Relaxed structures: NiSi2 on InGaP2(001)

The contact is strained to fit the semiconductor's face, in one or more orientations, and the learned potential PET-MAD chose the terminations. DFT then relaxed each cell, with the semiconductor's middle held.

A periodic cell with two interfaces (Ga20In16Ni24P40Si40), relaxed in r2SCAN:
140
Lattice="8.0041 0 0 0 8.0041 0 2.0036 1.9788 40.4705" pbc="T T T"
Ga 0 0 0
Ga 4.002 0 0
Ga 0 4.002 0
Ga 4.002 4.002 0
P 2.001 4.002 1.308
P 6.003 4.002 1.308
P 2.001 8.004 1.308
P 6.003 8.004 1.308
In 2.001 2.001 2.857
In 6.003 2.001 2.857
In 2.001 6.003 2.857
In 6.003 6.003 2.857
P 4.002 2.001 4.406
P 8.004 2.001 4.406
P 4.002 6.003 4.406
P 8.004 6.003 4.406
Ga 4.002 4.002 5.714
Ga 8.004 4.002 5.714
Ga 4.002 8.004 5.714
Ga 8.004 8.004 5.714
P 2.001 3.998 7.023
P 6.003 3.998 7.023
P 2.001 8 7.023
P 6.003 8 7.023
In 2 1.996 8.575
In 6.002 1.996 8.575
In 2 5.999 8.575
In 6.002 5.999 8.575
P 4.001 1.992 10.127
P 8.003 1.992 10.127
P 4.001 5.994 10.127
P 8.003 5.994 10.127
Ga 4 3.992 11.438
Ga 8.002 3.992 11.438
Ga 4 7.994 11.438
Ga 8.002 7.994 11.438
P 1.999 3.99 12.741
P 6.001 3.99 12.741
P 1.999 7.991 12.741
P 6.002 7.991 12.741
Ni 2.001 1.988 14.014
Ni 6.003 1.988 14.014
Ni 2.001 5.99 14.014
Ni 6.003 5.99 14.014
Si 4.002 1.987 15.159
Si 8.004 1.987 15.159
Si 2.002 3.989 15.162
Si 6.004 3.989 15.162
Si 4.002 5.989 15.159
Si 8.004 5.989 15.159
Si 2.002 7.991 15.162
Si 6.004 7.991 15.162
Ni 4.003 3.987 16.485
Ni 8.005 3.987 16.485
Ni 4.003 7.989 16.485
Ni 8.005 7.989 16.485
Si 4.003 1.986 17.705
Si 8.005 1.986 17.705
Si 2.002 3.986 17.73
Si 6.004 3.986 17.73
Si 4.003 5.988 17.705
Si 8.005 5.988 17.705
Si 2.002 7.988 17.73
Si 6.004 7.988 17.73
Ni 2.002 1.985 18.993
Ni 6.004 1.985 18.993
Ni 2.002 5.987 18.993
Ni 6.004 5.987 18.993
Si 4.003 1.985 20.242
Si 8.005 1.985 20.242
Si 2.002 3.986 20.242
Si 6.004 3.986 20.242
Si 4.003 5.987 20.242
Si 8.005 5.987 20.242
Si 2.002 7.988 20.242
Si 6.004 7.988 20.242
Ni 4.003 3.986 21.491
Ni 8.005 3.986 21.491
Ni 4.003 7.988 21.491
Ni 8.005 7.988 21.491
Si 4.003 1.985 22.777
Si 8.005 1.985 22.777
Si 2.002 3.986 22.752
Si 6.004 3.986 22.752
Si 4.003 5.987 22.777
Si 8.005 5.987 22.777
Si 2.002 7.988 22.752
Si 6.004 7.988 22.752
Ni 2.002 1.985 23.996
Ni 6.004 1.985 23.996
Ni 2.002 5.987 23.996
Ni 6.004 5.987 23.996
Si 4.003 1.985 25.322
Si 8.005 1.985 25.322
Si 2.003 3.986 25.317
Si 6.005 3.986 25.318
Si 4.003 5.987 25.322
Si 8.005 5.987 25.322
Si 2.003 7.988 25.317
Si 6.005 7.988 25.317
Ni 4.004 3.986 26.465
Ni 8.006 3.986 26.465
Ni 4.004 7.988 26.465
Ni 8.006 7.988 26.465
P 2.003 3.985 27.737
P 6.005 3.985 27.737
P 2.003 7.988 27.737
P 6.005 7.988 27.737
Ga 2.004 1.984 29.039
Ga 6.005 1.984 29.039
Ga 2.004 5.986 29.038
Ga 6.005 5.986 29.039
P 4.004 1.983 30.348
P 8.007 1.983 30.348
P 4.004 5.985 30.348
P 8.007 5.985 30.348
In 4.004 3.984 31.898
In 8.006 3.984 31.898
In 4.004 7.986 31.898
In 8.006 7.986 31.898
P 2.003 3.981 33.449
P 6.005 3.981 33.449
P 2.003 7.983 33.449
P 6.005 7.983 33.449
Ga 2.004 1.979 34.757
Ga 6.006 1.979 34.757
Ga 2.004 5.981 34.757
Ga 6.006 5.981 34.757
P 4.005 1.979 36.065
P 8.007 1.979 36.065
P 4.005 5.981 36.065
P 8.007 5.981 36.065
In 4.005 3.98 37.614
In 8.007 3.98 37.614
In 4.005 7.982 37.614
In 8.007 7.982 37.614
P 2.004 3.98 39.163
P 6.006 3.98 39.163
P 2.004 7.982 39.163
P 6.006 7.982 39.163
